Computed properties of Ag2Zn4AlGaSe8 (Amm2)

Ag2Zn4AlGaSe8 was derived from AgZn2AlSe4 (I-42m; itself a constructed crystal) by replacing 50% of the Al by Ga in an ordered pattern.

Method
The geometry is from HSE06 (VASP, 450 eV cutoff) under symmetry constraints. Values from r2SCAN (VASP) and the machine-learned potential PET-MAD-S 1.6 follow a separate relaxation.

Computing times, on virtual CPUs of a shared Intel Xeon server
Method | k-points | One run
HSE06 (VASP) | 3×3×2 | 13 min on 16 CPUs
r2SCAN (VASP) | 4×4×3 | 3.8 min on 6 CPUs
r2SCAN+D3(BJ) (VASP) | 4×4×3 | 17 min on 2 CPUs
DD-RSH-CAM (VASP) | 2×2×2 | 6.2 min on 6 CPUs
PET-MAD-S 1.6 | n/a | under 1 s on 1 CPU
One run is the wall time to compute the 16-atom cell from scratch, at fixed geometry with those k-points, plus any analysis of its bands, orbitals and charges, which differs between methods. One run of DD-RSH-CAM (VASP) leaves out the run for its permittivity. Semilocal runs correct the energies, forces and stresses of HSE06 (VASP) for a coarse k-mesh, and a single run's time leaves them out.

The HSE06 k-mesh is coarse, which can put its gap about 0.05 eV off.

Structure
Orthorhombic, Amm2 (No. 38), with a = 8.263 Å, b = 8.261 Å, c = 11.241 Å
Ga 2a (0, 0, 1/2)
Al 2b (1/2, 0, 0.0000)
Zn 8f (0.250, 0.250, 1/4)
Se 4d (0, 0.266, 0.1288), 4e (1/2, 0.232, 0.1278), 4c (0.268, 0, 0.8722), 4c (0.234, 0, 0.3713)
Ag 2a (0, 0, 0.9997), 2b (1/2, 0, 1/2)

Stability
At 0 K, PET-MAD-S 1.6 finds no imaginary vibration in a supercell of 64 atoms.

Properties
Band gap (eV): HSE06 gives 1.97, r2SCAN gives 1.43
Formation energy (eV/atom): HSE06 gives −0.766, r2SCAN gives −0.734, PET-MAD-S 1.6 gives −0.746
Volume per atom (Å³): HSE06 gives 23.98, r2SCAN gives 23.70, PET-MAD-S 1.6 gives 23.70
Bulk modulus (GPa): PET-MAD-S 1.6 gives 58
Harmonic-mean electron mass (m_e): HSE06 gives 0.135, r2SCAN gives 0.126
Harmonic-mean hole mass (m_e): HSE06 gives 0.38, r2SCAN gives 0.35

In HSE06 the gap is direct in this ordered cell; the valence edge is mainly Se p; the conduction edge is mainly Se s and Zn s. LDA in the program GPAW disagrees on the band gap, giving 0.66 eV. optPBE-vdW typically makes a semiconductor's gap 1.0 eV too narrow. OptPBE-vdW in the program VASP disagrees on the band gap, giving 0.72 eV.